Relaxed structures: Al

In pure Al, a fraction x of the Al atoms was replaced by In. Every composition used one cell of 8 atoms, and the atoms and the lattice relaxed.

Al5In3 (Amm2), unstable to distortion according to a learned potential, relaxed in PBEsol (VASP):
{"group": "Amm2", "cell": {"a": 4.578, "b": 5.908, "c": 12.24}, "sites": [["Al", "2b", 0.5, 0, 0.1256], ["Al", "4d", 0, 0.236, 0.5748], ["Al", "4e", 0.5, 0.2271, 0.4371], ["In", "2a", 0, 0, 0.2911], ["In", "2a", 0, 0, 0.864], ["In", "2b", 0.5, 0, 0.6955]]}

AlIn (Pmma), relaxed in PBEsol (VASP):
{"group": "Pmma", "cell": {"a": 5.096, "b": 3.116, "c": 5.361}, "sites": [["Al", "2e", 0.25, 0, 0.3436], ["In", "2f", 0.25, 0.5, 0.8259]]}

AlIn (Pmma), relaxed in r2SCAN (GPAW):
{"group": "Pmma", "cell": {"a": 5.1, "b": 3.115, "c": 5.367}, "sites": [["Al", "2e", 0.25, 0, 0.3473], ["In", "2f", 0.25, 0.5, 0.8263]]}

AlIn7 (P-6m2), relaxed in PBEsol (VASP):
{"group": "P-6m2", "cell": {"a": 6.517, "c": 5.363}, "sites": [["Al", "1e", "2/3", "1/3", 0], ["In", "1d", "1/3", "2/3", 0.5], ["In", "3j", 0.1666, 0.3331, 0], ["In", "3k", 0.3403, 0.1702, 0.5]]}

AlIn7 (P-6m2), relaxed in r2SCAN (GPAW):
{"group": "P-6m2", "cell": {"a": 6.544, "c": 5.397}, "sites": [["Al", "1b", 0, 0, 0.5], ["In", "1e", "2/3", "1/3", 0], ["In", "3j", 0.1628, 0.3257, 0], ["In", "3k", 0.0002, 0.5001, 0.5]]}

In (P63/mmc), relaxed in r2SCAN (GPAW):
{"group": "P6_3/mmc", "cell": {"a": 3.319, "c": 5.477}, "sites": [["In", "2d", "1/3", "2/3", 0.75]]}
